Relaxed structures from a DFT study of Al on Si's site in a stack of amorphous SiO2 between W(110) electrodes with 1.8 more O per nm²

They can include metastable forms and reference structures, such as a clean host or a free molecule. Learned potentials proposed many of the starting structures, and made any amorphous part.

A periodic cell (AlO88Si41W80), relaxed in r2SCAN:
210
Lattice="10.3903 0 0 -0.9665 10.9352 0 -0.2517 0.1854 28.5245" pbc="T T T"
W 7.146 3.43 0.022
W 1.363 10.217 0.009
W 9.165 10.794 0.042
W 4.745 1.257 0.05
W 9.833 2.666 0.06
W 1.874 4.702 0.079
W 6.983 6.151 0.082
W 1.535 7.531 0.074
W 9.422 8.056 0.089
W 4.084 9.567 0.068
W 3.52 0.337 2.204
W 0.892 0.974 2.223
W 8.614 1.681 2.181
W 5.961 2.397 2.227
W 3.31 3.048 2.224
W 0.641 3.703 2.223
W 8.387 4.403 2.215
W 5.702 5.096 2.216
W 3.07 5.791 2.224
W 0.418 6.429 2.231
W 8.145 7.116 2.201
W 5.472 7.836 2.223
W 2.829 8.534 2.221
W 0.175 9.192 2.242
W 7.889 9.865 2.187
W 5.235 10.588 2.256
W 9.584 5.441 4.443
W 9.353 8.176 4.442
W 6.683 8.857 4.448
W 7.406 0.662 4.452
W 4.744 1.36 4.489
W 2.104 2.027 4.46
W 9.824 2.703 4.468
W 7.17 3.39 4.455
W 4.502 4.087 4.476
W 1.861 4.754 4.472
W 6.929 6.116 4.461
W 4.269 6.82 4.457
W 1.617 7.496 4.459
W 4.009 9.562 4.468
W 1.375 10.233 4.467
W 9.106 10.923 4.463
W 7.912 9.881 6.621
W 3.52 0.325 6.734
W 0.875 1.001 6.734
W 8.608 1.708 6.727
W 5.933 2.371 6.735
W 0.629 3.726 6.673
W 8.355 4.416 6.711
W 5.702 5.113 6.689
W 3.034 5.802 6.718
W 0.4 6.472 6.681
W 8.129 7.165 6.665
W 5.468 7.833 6.682
W 2.824 8.51 6.705
W 0.176 9.183 6.697
W 5.226 10.588 6.707
W 3.292 3.043 6.776
W 7.433 0.574 8.809
W 1.776 4.845 8.828
W 9.608 5.485 8.775
W 9.343 8.231 8.827
W 6.727 8.897 8.83
W 9.8 2.728 8.926
W 4.513 4.122 8.899
W 4.04 9.524 8.857
W 1.454 10.189 8.878
W 9.071 10.908 8.889
W 1.999 2.145 9.012
W 7.179 3.498 9.018
W 6.953 6.155 8.976
W 4.229 6.82 8.987
W 4.74 1.401 9.148
W 1.546 7.57 9.197
O 3.006 0.737 10.087
O 6.453 1.708 10.058
O 3.29 5.229 10.275
O 0.265 1.382 10.411
O 4.438 2.956 10.563
O 8.559 2.983 10.556
Si 5.199 8.253 10.845
Si 7.673 7.661 10.905
O 1.277 7.488 11.103
Si 6.829 5.217 11.207
O 1.966 2.936 11.279
Al 3.359 3.941 11.557
O 4.127 9.306 11.577
O 9.06 7.594 11.769
Si 0.782 2.036 11.864
O 6.441 8.078 11.971
Si 8.593 3.301 12.156
O 5.533 5.224 12.194
O 8.061 4.819 12.25
Si 0.196 7.722 12.288
O -0.274 3.021 12.582
O 0.354 9.233 12.828
O 5.979 0.507 12.867
O 1.127 0.894 12.911
Si 4.003 10.199 12.922
O 2.509 10.769 13.043
O 7.657 2.398 13.08
O 3.388 4.444 13.2
O 0.444 6.674 13.516
Si 0.981 10.561 13.47
Si 4.725 5.226 13.613
Si 6.927 1.248 13.925
O 4.514 6.734 14.117
O 4.385 9.334 14.22
O 7.994 0.209 14.572
O 5.537 4.484 14.769
O 2.305 7.893 14.868
Si 3.909 7.976 14.924
Si 0.928 7.065 15.017
O 6.058 1.918 15.128
O 0.831 10.505 15.077
O -0.151 8.073 15.661
Si 5.991 3.384 15.826
Si 8.577 0.139 16.082
O 1.143 5.861 16.052
Si 0 9.606 16.138
O 7.504 3.803 16.24
O 8.89 10.141 16.224
O 4.39 8.079 16.445
O 8.997 1.623 16.507
O -0.245 3.856 16.804
Si 8.74 3.111 17.017
O 4.964 3.359 17.079
O 6.504 10.482 17.078
Si 0.971 4.807 17.256
O 2.412 4.094 17.404
O 0.764 9.656 17.555
Si 4.268 7.908 18.033
O 5.175 0.303 18.071
Si 3.71 3.453 18.112
O 4.858 6.442 18.327
Si 5.61 10.483 18.392
O 2.724 8.114 18.52
O 3.267 1.987 18.623
O 8.289 3.055 18.555
O 0.547 5.42 18.705
O 5.241 8.958 18.795
Si 1.539 9.181 18.882
Si 4.123 0.768 19.222
O 4.207 4.256 19.441
O 7.291 0.298 19.644
O 6.744 5.005 19.596
Si 5.209 5.519 19.601
O 2.186 10.479 19.598
Si 7.824 3.829 19.882
O 0.466 8.57 19.924
Si 0.266 5.021 20.255
O 5.002 1.215 20.511
O 9.16 4.464 20.511
O 1.386 3.938 20.73
Si 6.592 1.202 20.809
O 7.163 2.715 20.845
O 4.919 6.406 20.914
O 0.389 6.305 21.203
Si 0.278 7.894 21.383
O 9.238 8.286 22.032
O 4.096 8.738 21.986
Si 5.085 7.447 22.134
O 6.881 0.538 22.249
Si 1.979 3.648 22.21
O 2.907 2.324 22.318
O 6.645 7.838 22.276
O 1.482 8.311 22.363
O 2.419 10.729 22.582
O 2.871 4.898 22.687
O 9.301 1.452 22.843
Si 2.759 9.177 22.812
Si 7.969 8.393 23.026
O 0.703 3.427 23.197
Si 8.089 0.471 23.308
Si 2.861 1.09 23.377
O 7.691 9.917 23.446
O 4.593 6.713 23.477
O 1.291 0.953 23.833
Si 0.097 2.052 23.789
Si 3.771 5.407 23.916
O 4.874 4.311 24.368
O 8.285 7.6 24.407
O 2.985 8.915 24.392
O 3.777 1.273 24.706
O 7.574 0.985 24.769
O 7.352 3.599 24.926
O 2.812 5.761 25.148
O 9.742 2.393 25.2
Si 6.077 4.457 25.427
Si 8.149 2.316 25.487
O 6.551 6.006 25.557
Si 7.905 6.872 25.788
Si 2.553 8.886 25.928
Si 3.386 1.054 26.302
O 1.554 7.633 26.306
O 1.819 10.316 26.304
O 1.939 1.883 26.43
O 9.105 5.951 26.364
Si 2.174 6.023 26.614
O 3.883 8.594 26.847
O 5.579 3.922 26.873
O 7.947 2.341 27.128
O 7.547 7.895 27.061
O 7.295 10.616 27.363
W 1.797 2.207 28.305
W 9.405 5.547 28.258
W 7.096 0.86 28.512
W 4.266 4.363 28.501
W 4.088 7.021 28.519
W 6.462 9.117 28.503

A periodic cell (O88Si42W80), relaxed in r2SCAN:
210
Lattice="10.3903 0 0 -0.9665 10.9352 0 -0.2517 0.1854 28.5245" pbc="T T T"
W 7.412 0.693 0.01
W 4.804 1.262 0.039
W 7.21 3.46 0.04
W 4.394 6.844 0.012
W 6.772 8.945 -0.002
W 1.424 10.229 0.023
W 9.892 2.682 0.082
W 1.931 4.716 0.095
W 7.063 6.167 0.12
W 1.6 7.542 0.095
W 9.48 8.072 0.112
W 4.138 9.575 0.074
W 9.223 10.807 0.065
W 3.599 0.354 2.21
W 0.97 1 2.242
W 8.691 1.703 2.206
W 6.038 2.415 2.238
W 3.39 3.069 2.233
W 0.717 3.727 2.239
W 8.471 4.426 2.236
W 5.781 5.121 2.237
W 3.148 5.813 2.24
W 8.218 7.138 2.229
W 5.549 7.864 2.25
W 2.905 8.555 2.239
W 7.964 9.89 2.212
W 0.49 6.459 2.259
W 0.246 9.208 2.268
W 5.315 10.606 2.271
W 7.501 0.668 4.481
W 4.832 1.367 4.487
W 2.186 2.037 4.474
W 9.901 2.727 4.501
W 7.254 3.402 4.475
W 4.584 4.103 4.491
W 1.935 4.771 4.487
W 9.662 5.463 4.474
W 7.015 6.125 4.491
W 4.348 6.835 4.478
W 1.698 7.5 4.489
W 9.423 8.201 4.491
W 6.77 8.861 4.478
W 4.096 9.576 4.492
W 1.456 10.245 4.476
W 9.184 10.94 4.483
W 3.642 0.339 6.735
W 0.984 1.019 6.734
W 6.086 2.358 6.726
W 3.407 3.072 6.738
W 0.749 3.75 6.7
W 5.807 5.1 6.728
W 0.484 6.493 6.743
W 8.23 7.171 6.725
W 5.573 7.822 6.703
W 2.907 8.532 6.723
W 0.262 9.208 6.702
W 7.997 9.923 6.721
W 5.341 10.57 6.726
W 8.721 1.721 6.753
W 8.462 4.433 6.766
W 3.146 5.809 6.757
W 9.251 10.805 8.828
W 4.877 1.258 8.925
W 7.228 3.407 8.916
W 4.682 3.937 8.914
W 1.892 4.826 8.918
W 9.707 5.391 8.891
W 4.323 6.784 8.942
W 9.436 8.217 8.941
W 6.802 8.828 8.855
W 4.159 9.449 8.921
W 1.518 10.242 8.921
W 2.155 2.092 8.97
W 9.926 2.77 8.996
W 1.65 7.596 8.986
W 7.489 0.614 9.099
W 6.947 6.068 9.088
O 3.281 0.811 10.105
O 2.738 6.315 10.113
O 2.907 3.769 10.335
O 0.739 1.887 10.526
O 8.342 2.329 10.463
O 0.167 7.336 10.62
Si 5.903 9.912 10.913
Si 7.317 7.618 11.112
Si 6.326 4.883 11.295
O 4.229 9.701 11.278
O 5.033 3.675 11.552
Si 3.429 3.818 11.909
O 6.547 8.818 11.997
Si 0.894 2.129 12.145
Si 8.416 2.84 12.072
O 7.571 4.187 12.155
O 8.502 7.218 12.181
Si -0.315 7.537 12.188
O 5.782 5.987 12.436
O 2.353 2.753 12.53
O 9.983 3.046 12.481
O -0.057 9.078 12.615
O 2.118 10.527 12.643
Si 3.674 10.184 12.738
O 0.746 0.731 12.924
O 3.39 5.067 12.948
O 5.53 0.541 13.087
O 7.803 1.757 13.083
O 0.398 6.602 13.323
Si 0.651 10.356 13.278
Si 4.801 5.558 13.644
O 3.944 9.126 13.906
Si 6.731 1.026 14.04
O 5.422 4.336 14.476
O 4.594 6.741 14.688
O 6.542 10.754 14.795
Si 0.726 6.889 14.894
O 0.777 10.218 14.885
O 2.158 7.605 15.02
Si 3.701 8.022 15.032
O 6.043 1.94 15.177
O -0.357 7.92 15.517
Si 5.95 3.462 15.7
O 0.732 5.594 15.836
Si -0.121 9.446 15.998
O 8.834 10.138 16.03
O 7.47 3.897 16.107
Si 7.455 10.924 16.124
O 8.712 1.558 16.307
O 4.132 8.547 16.497
Si 8.559 3.019 16.942
O 4.913 3.559 16.937
O -0.335 3.594 16.97
O 2.323 4.12 17.233
Si 0.816 4.7 17.169
O 0.624 9.5 17.427
O 6.7 10.341 17.412
Si 3.653 3.566 17.958
Si 4.128 8.063 18.043
O 5.294 0.445 18.064
O 4.813 6.604 18.165
O 7.946 2.923 18.432
O 3.296 2.081 18.471
O 0.502 5.433 18.59
O 2.588 8.095 18.573
Si 5.614 10.512 18.559
Si 1.419 9.214 18.803
O 5.045 9.048 18.944
Si 4.107 0.854 19.107
O 4.089 4.416 19.274
O 2.112 10.575 19.332
O 6.654 5.059 19.435
Si 5.139 5.641 19.435
Si 7.665 3.82 19.744
O 7.22 0.3 19.86
O 0.373 8.724 19.933
Si 0.163 5.043 20.135
O 9.081 4.386 20.262
O 4.865 1.25 20.492
O 1.306 4.022 20.698
O 6.991 2.814 20.816
O 4.869 6.495 20.775
Si 6.437 1.292 20.891
O 0.155 6.361 21.049
Si 0.19 7.941 21.341
O 4.062 8.755 21.982
Si 5.048 7.454 22.061
O 9.199 8.385 22.062
O 2.788 2.292 22.247
Si 1.895 3.647 22.164
O 6.618 7.803 22.229
O 1.463 8.217 22.299
O 6.68 0.734 22.384
O 2.291 10.68 22.54
O 2.83 4.843 22.697
Si 2.695 9.141 22.785
O 9.191 1.458 22.853
Si 7.892 8.43 23.014
O 0.608 3.42 23.133
Si 7.954 0.52 23.347
Si 2.773 1.068 23.327
O 4.566 6.665 23.375
O 7.489 9.938 23.392
O 1.209 0.947 23.806
Si 0.022 2.05 23.757
Si 3.754 5.385 23.894
O 4.87 4.32 24.393
O 8.236 7.668 24.409
O 2.929 8.899 24.368
O 3.714 1.259 24.638
O 7.546 0.997 24.852
O 7.357 3.617 24.941
O 2.818 5.789 25.131
O 9.734 2.405 25.195
Si 6.084 4.48 25.441
Si 8.152 2.34 25.518
O 6.563 6.028 25.555
Si 7.913 6.905 25.79
Si 2.579 8.903 25.928
Si 3.408 1.065 26.265
O 1.597 7.647 26.339
O 1.838 10.331 26.306
O 1.972 1.905 26.438
O 9.133 5.996 26.355
Si 2.23 6.041 26.623
O 3.929 8.643 26.824
O 5.617 3.934 26.895
O 7.58 7.915 27.079
O 8.001 2.377 27.16
O 7.357 10.638 27.384
W 9.464 5.573 28.247
W 1.853 2.219 28.314
W 4.321 4.388 28.517
